Relaxed crystal structures

SrEuHf2O6 (Cmmm), relaxed in r2SCAN:
{"group": "Cmmm", "cell": {"a": 8.11, "b": 8.124, "c": 4.152}, "sites": [["Sr", "2a", 0, 0, 0], ["Eu", "2b", 0.5, 0, 0], ["Hf", "4f", 0.25, 0.25, 0.5], ["O", "4e", 0.25, 0.25, 0], ["O", "4h", 0.3033, 0, 0.5], ["O", "4j", 0, 0.1969, 0.5]]}

EuSO4 (P21/m), relaxed in r2SCAN:
{"group": "P2_1/m", "cell": {"a": 4.707, "b": 5.231, "c": 6.9, "beta": 113.89}, "sites": [["Eu", "2e", 0.3463, 0.25, 0.2353], ["S", "2e", 0.1525, 0.25, 0.7245], ["O", "2e", 0.8715, 0.25, 0.5291], ["O", "2e", 0.4324, 0.25, 0.6749], ["O", "4f", 0.1638, 0.0208, 0.8558]]}
